Relaxed structures from a DFT study of an adlayer of Cp on Mo(110)

They can include metastable forms and reference structures, such as a clean host or a free molecule. Learned potentials proposed many of the starting structures, and made any amorphous part.

A slab (C25H25Mo64), relaxed in rev-vdW-DF2 with the first 32 atoms held:
114
Lattice="10.9074 0 0 -3.6358 10.2836 0 0 0 25" pbc="T T F"
Mo 0 0 6
Mo 2.727 0 6
Mo 5.454 0 6
Mo 8.181 0 6
Mo -0.909 2.571 6
Mo 1.818 2.571 6
Mo 4.545 2.571 6
Mo 7.272 2.571 6
Mo -1.818 5.142 6
Mo 0.909 5.142 6
Mo 3.636 5.142 6
Mo 6.363 5.142 6
Mo -2.727 7.713 6
Mo 0 7.713 6
Mo 2.727 7.713 6
Mo 5.454 7.713 6
Mo 0.909 1.285 8.226
Mo 3.636 1.285 8.226
Mo 6.363 1.285 8.226
Mo 9.089 1.285 8.226
Mo 0 3.856 8.226
Mo 2.727 3.856 8.226
Mo 5.454 3.856 8.226
Mo 8.181 3.856 8.226
Mo -0.909 6.427 8.226
Mo 1.818 6.427 8.226
Mo 4.545 6.427 8.226
Mo 7.272 6.427 8.226
Mo -1.818 8.998 8.226
Mo 0.909 8.998 8.226
Mo 3.636 8.998 8.226
Mo 6.363 8.998 8.226
Mo 0.001 0.001 10.448
Mo 2.709 0.01 10.44
Mo -0.908 2.57 10.447
Mo 7.289 2.562 10.438
Mo -1.818 5.143 10.447
Mo 0.892 5.151 10.439
Mo -2.727 7.712 10.448
Mo 5.472 7.702 10.441
Mo 5.429 0.005 10.455
Mo 1.82 2.581 10.479
Mo 4.569 2.566 10.456
Mo 3.61 5.146 10.455
Mo 6.362 5.132 10.479
Mo 0.001 7.724 10.477
Mo 2.751 7.709 10.453
Mo 4.545 10.274 10.476
Mo 5.381 3.842 12.587
Mo 2.797 3.876 12.586
Mo 0.979 9.02 12.58
Mo 3.568 8.98 12.58
Mo 0.883 1.316 12.655
Mo 3.629 1.264 12.715
Mo 6.372 1.306 12.709
Mo 9.115 1.255 12.655
Mo 8.197 3.805 12.67
Mo -0.014 3.907 12.674
Mo 1.81 6.41 12.708
Mo 4.55 6.449 12.707
Mo 7.296 6.396 12.659
Mo -0.935 6.459 12.654
Mo 6.38 8.947 12.678
Mo -1.833 9.049 12.676
C 6.392 2.902 14.604
C 1.796 4.831 14.613
C 4.567 8.027 14.623
C -0.021 9.974 14.631
C 1.327 0.19 14.723
C 7.907 1.153 14.749
C 8.679 2.396 14.724
C -0.494 5.328 14.725
C 6.081 6.284 14.746
C 6.852 7.529 14.722
C 2.099 1.433 14.752
C 7.732 3.517 14.771
C 0.457 4.21 14.777
C 0.275 6.572 14.75
C 5.905 8.649 14.781
C -1.361 9.352 14.781
C 3.505 1.13 14.872
C 6.498 1.461 14.855
C 1.683 6.271 14.858
C 4.676 6.588 14.858
H 3.656 8.565 14.946
H 5.495 3.447 14.965
H 2.706 4.311 14.973
H 0.889 9.433 14.952
H 0.358 0.129 15.211
H 8.302 0.243 15.182
H 1.704 2.348 15.174
H 9.648 2.454 15.211
H -1.463 5.267 15.214
H 6.458 5.375 15.198
H -0.125 7.483 15.177
H 7.818 7.587 15.217
H 5.829 0.857 15.464
H 4.173 1.758 15.455
H 0.299 3.423 15.521
H 7.882 4.305 15.515
H 4.023 5.969 15.476
H 2.36 6.869 15.464
H -1.53 8.564 15.521
H 6.068 9.436 15.524
H 3.261 3.234 17.188
H 5.95 3.112 17.395
C 3.93 4.071 17.391
C 5.337 4.005 17.511
C 3.532 5.386 17.734
H 2.506 5.746 17.796
C 5.809 5.289 17.918
H 6.848 5.55 18.119
C 4.702 6.136 18.055
H 4.723 7.179 18.367
